Crystal record: SrAu2SnSe2S2 (C2)

SrAu2SnSe2S2 was built from SrAu2SnSe4 (I222; itself a constructed crystal) by replacing 50% of the Se by S in an ordered pattern.

Method
PBEsol: plane-wave DFT (GPAW), gave the structure
HSE06: hybrid DFT (VASP), at the PBEsol geometry
PET-MAD-S 1.6: machine-learned potential, relaxed for itself

Computing times, on virtual CPUs of a shared Intel Xeon server
Method | k-points | One run
PBEsol (GPAW) | 5×5×5 | 4.5 min on 2 CPUs
r2SCAN (VASP) | 5×5×5 | not given
MVS (VASP) | 5×5×5 | not given
r2SCANh (VASP) | 3×3×3 | not given
HSE06 (VASP) | 3×3×3 | not given
PET-MAD-S 1.6 | n/a | under 1 s on 1 CPU
One run is the wall time to compute the 8-atom cell from scratch, at fixed geometry with those k-points, plus any analysis of its bands, orbitals and charges, which differs between methods.

The formation energy's elemental references include the S8 molecule.

Structure
The crystal is monoclinic (C2). Its primitive cell in fractional coordinates:
a, b, c = 6.49, 6.49, 6.544 Å; α, β, γ = 118.97°, 107.59°, 101.95°
S 0.4813 0.3763 0.5194
S 0.8569 0.9619 0.4806
Se 0.5222 0.0325 0.9166
Se 0.1159 0.6056 0.0834
Sr 0.0312 0.0312 0
Sn 0.4959 0.9959 0.5
Au 0.3056 0.4882 0.7973
Au 0.691 0.5084 0.2027

Sr has 2 S at 3.00 and 4 Se at 3.18 to 3.39 Å; Sn has 2 S at 2.43 and 2 Se at 2.57 Å.

Stability
At 0 K, PET-MAD-S 1.6 finds a vibration that is very soft or unstable.

Properties
Property | Method and value
Band gap (eV) | PBEsol gives 0.73, HSE06 gives 1.48
Formation energy (eV/atom) | PBEsol gives −0.657, PET-MAD-S 1.6 gives −0.799
Volume per atom (Å³) | PBEsol gives 26.03, PET-MAD-S 1.6 gives 27.74
Bulk modulus (GPa) | PET-MAD-S 1.6 gives 23
Harmonic-mean electron mass (m_e) | PBEsol gives 0.405
Harmonic-mean hole mass (m_e) | PBEsol gives 0.56

In PBEsol the gap is indirect; the valence edge is mainly Au d and Au s. r2SCAN in the program VASP disagrees on the harmonic-mean hole mass, giving 0.78 m_e.